Relaxed structures: Nb(110) on MgF2(101) (rutile structure)

The metal film is strained to fit the substrate, and the learned potential PET-MAD placed it. DFT then relaxed the substrate's upper half and the film's two nearest planes, with the rest of the film rigid.

The substrate's slab alone (48 F and 24 Mg atoms), relaxed in r2SCAN+rVV10:
72
Lattice="0 4.6043 0 -16.549 0 0 0 0 29.5008" pbc="T T F"
F -15.551 3.222 5.502
F -10.035 3.222 5.502
F -4.519 3.222 5.502
F -12.792 3.686 5.5
F -7.276 3.686 5.5
F -1.76 3.686 5.5
Mg -11.571 2.434 6.284
Mg -6.055 2.434 6.284
Mg -0.538 2.434 6.284
Mg -14.328 4.47 6.286
Mg -8.812 4.47 6.286
Mg -3.295 4.47 6.286
F -15.969 0.9 6.948
F -10.453 0.9 6.948
F -4.936 0.9 6.948
F -13.21 1.402 6.948
F -7.694 1.402 6.948
F -2.177 1.402 6.948
F -11.699 3.208 8.078
F -6.182 3.208 8.078
F -0.666 3.208 8.078
F -14.456 3.697 8.079
F -8.939 3.697 8.079
F -3.423 3.697 8.079
Mg -16.056 0.027 8.784
Mg -10.54 0.027 8.784
Mg -5.024 0.027 8.784
Mg -13.298 2.274 8.786
Mg -7.782 2.274 8.786
Mg -2.265 2.274 8.786
F -12.131 0.908 9.56
F -6.615 0.908 9.56
F -1.098 0.908 9.56
F -14.889 1.394 9.56
F -9.373 1.394 9.56
F -3.857 1.394 9.56
F -13.373 3.21 10.561
F -7.857 3.21 10.561
F -2.34 3.21 10.561
F -16.131 3.696 10.561
F -10.615 3.696 10.561
F -5.098 3.696 10.561
Mg -14.965 2.33 11.335
Mg -9.449 2.33 11.335
Mg -3.933 2.33 11.335
Mg -12.206 4.577 11.334
Mg -6.69 4.577 11.334
Mg -1.173 4.577 11.334
F -13.809 0.906 12.041
F -8.292 0.906 12.041
F -2.776 0.906 12.041
F -11.05 1.397 12.043
F -5.534 1.397 12.043
F -0.017 1.397 12.043
F -15.05 3.2 13.174
F -9.534 3.2 13.174
F -4.018 3.2 13.174
F -12.291 3.71 13.174
F -6.775 3.71 13.174
F -1.258 3.71 13.174
Mg -13.933 0.135 13.835
Mg -8.417 0.135 13.835
Mg -2.9 0.135 13.835
Mg -11.174 2.171 13.835
Mg -5.658 2.171 13.835
Mg -0.142 2.171 13.835
F -15.473 0.914 14.618
F -9.957 0.914 14.618
F -4.441 0.914 14.618
F -12.716 1.392 14.618
F -7.2 1.392 14.618
F -1.684 1.392 14.618

The strained film alone (40 Nb atoms), relaxed in r2SCAN+rVV10:
40
Lattice="0 4.6043 0 -16.549 0 0 0 0 29.5008" pbc="T T F"
Nb -15.577 1.671 16.93
Nb -12.267 1.671 16.93
Nb -8.957 1.671 16.93
Nb -5.647 1.671 16.93
Nb -2.338 1.671 16.93
Nb -13.922 3.974 16.93
Nb -10.612 3.974 16.93
Nb -7.302 3.974 16.93
Nb -3.993 3.974 16.93
Nb -0.683 3.974 16.93
Nb -13.924 1.672 19.179
Nb -10.615 1.672 19.179
Nb -7.305 1.672 19.179
Nb -3.995 1.672 19.179
Nb -0.685 1.672 19.179
Nb -15.579 3.974 19.179
Nb -12.27 3.974 19.179
Nb -8.96 3.974 19.179
Nb -5.65 3.974 19.179
Nb -2.34 3.974 19.179
Nb -15.58 1.672 21.518
Nb -12.27 1.672 21.518
Nb -8.961 1.672 21.518
Nb -5.651 1.672 21.518
Nb -2.341 1.672 21.518
Nb -13.925 3.974 21.518
Nb -10.615 3.974 21.518
Nb -7.306 3.974 21.518
Nb -3.996 3.974 21.518
Nb -0.686 3.974 21.518
Nb -13.925 1.672 23.848
Nb -10.615 1.672 23.848
Nb -7.306 1.672 23.848
Nb -3.996 1.672 23.848
Nb -0.686 1.672 23.848
Nb -15.58 3.974 23.848
Nb -12.27 3.974 23.848
Nb -8.961 3.974 23.848
Nb -5.651 3.974 23.848
Nb -2.341 3.974 23.848
